Relaxed crystal structures

BaLa2H7 (I4/mmm), relaxed in r2SCAN:
{"group": "I4/mmm", "cell": {"a": 4.132, "c": 17.454}, "sites": [["Ba", "2a", 0, 0, 0], ["La", "4e", 0, 0, 0.3356], ["H", "2b", 0, 0, 0.5], ["H", "4d", 0, 0.5, 0.25], ["H", "8g", 0, 0.5, 0.1015]]}

LaBe2H7 (P41212), relaxed in r2SCAN:
{"group": "P4_12_12", "cell": {"a": 6.1, "c": 8.627}, "sites": [["La", "4a", 0.2445, 0.2445, 0], ["Be", "8b", 0.7554, 0.9421, 0.0987], ["H", "8b", 0.8787, 0.8752, 0.2411], ["H", "8b", 0.864, 0.1174, 0.0012], ["H", "8b", 0.5133, 0.9814, 0.1184], ["H", "4a", 0.7534, 0.7534, 0]]}

LaBe2H7 (P1), relaxed in r2SCAN:
{"group": "P1", "cell": {"a": 4.675, "b": 4.441, "c": 6.394, "alpha": 70.58, "beta": 88.51, "gamma": 122.67}, "sites": [["La", "1a", 0, 0, 0], ["Be", "1a", 0.6472, 0.1391, 0.3192], ["Be", "1a", 0.4683, 0.9036, 0.7239], ["H", "1a", 0.5809, 0.7853, 0.3329], ["H", "1a", 0.9935, 0.4269, 0.163], ["H", "1a", 0.4415, 0.2631, 0.2083], ["H", "1a", 0.7088, 0.2336, 0.5153], ["H", "1a", 0.5413, 0.0787, 0.8859], ["H", "1a", 0.1047, 0.6968, 0.7496], ["H", "1a", 0.5607, 0.638, 0.8089]]}

LaBe2H7 (P21), relaxed in r2SCAN:
{"group": "P2_1", "cell": {"a": 4.427, "b": 10.974, "c": 4.73, "beta": 117.67}, "sites": [["La", "2a", 0.1023, 0, 0.1823], ["Be", "2a", 0.6633, 0.1817, 0.5133], ["Be", "2a", 0.595, 0.3836, 0.2125], ["H", "2a", 0.6489, 0.0949, 1.27], ["H", "2a", -0.0886, 0.1645, 0.8365], ["H", "2a", 0.3164, 0.1762, 0.4545], ["H", "2a", 0.7783, 0.3003, 0.4649], ["H", "2a", 0.4343, 0.3705, -0.1213], ["H", "2a", -0.13, 0.4668, 0.2997], ["H", "2a", 0.3889, 0.4499, 0.3157]]}

LaBe2H7 (P21), relaxed in PBEsol:
{"group": "P2_1", "cell": {"a": 4.35, "b": 10.462, "c": 4.711, "beta": 117.33}, "sites": [["La", "2a", 0.1122, 0, 0.1839], ["Be", "2a", 0.6748, 0.1871, 0.5206], ["Be", "2a", 0.5851, 0.3875, 0.2134], ["H", "2a", 0.6595, 0.0954, 0.2769], ["H", "2a", 0.9186, 0.1782, 0.8528], ["H", "2a", 0.3167, 0.1855, 0.452], ["H", "2a", 0.8156, 0.3063, 0.4661], ["H", "2a", 0.424, 0.3726, 0.8765], ["H", "2a", 0.8444, 0.4848, 0.2927], ["H", "2a", 0.3692, 0.4495, 0.3268]]}

LaBe2H7 (Cm), relaxed in PBEsol:
{"group": "Cm", "cell": {"a": 5.762, "b": 6.278, "c": 4.683, "beta": 99.92}, "sites": [["La", "2a", 0, 0, 0], ["Be", "2a", 0.3376, 0, 0.6252], ["Be", "2a", 0.6041, 0, 0.347], ["H", "2a", 0.0591, 0, 0.5116], ["H", "2a", 0.3518, 0, 0.3031], ["H", "2a", 0.6282, 0, 0.6601], ["H", "4b", 0.1917, 0.3196, 0.2113], ["H", "4b", 0.3163, 0.1756, 0.8209]]}

LaBe2H7 (Pc), relaxed in r2SCAN:
{"group": "Pc", "cell": {"a": 4.342, "b": 4.08, "c": 10.244, "beta": 86.42}, "sites": [["La", "2a", 0, -0.0193, 0], ["Be", "2a", 0.3169, 0.2893, 0.202], ["Be", "2a", 0.5123, 0.5956, 0.3683], ["H", "2a", 0.4705, 0.0625, 0.108], ["H", "2a", 0.1176, 0.4769, 0.1198], ["H", "2a", 0.2057, 0.4851, -0.0942], ["H", "2a", 0.5266, 0.9447, 0.3823], ["H", "2a", 1.0811, 1.0687, 0.2619], ["H", "2a", 0.7287, 0.495, 0.459], ["H", "2a", 0.5775, 0.4815, 0.2394]]}

LaBe2H7 (P1), relaxed in r2SCAN:
{"group": "P1", "cell": {"a": 4.364, "b": 4.084, "c": 5.12, "alpha": 88.36, "beta": 85.98, "gamma": 90.63}, "sites": [["La", "1a", 0, 0, 0], ["Be", "1a", 0.3139, 0.2897, 0.4047], ["Be", "1a", 0.514, 0.5789, 0.7365], ["H", "1a", 0.4664, 0.0751, 0.2131], ["H", "1a", 0.1148, 0.4783, 0.2408], ["H", "1a", 0.2115, 0.4856, 0.8152], ["H", "1a", 0.5195, 0.9252, 0.7749], ["H", "1a", 0.0813, 0.0589, 0.5268], ["H", "1a", 0.7414, 0.4765, 0.9055], ["H", "1a", 0.5735, 0.487, 0.4742]]}
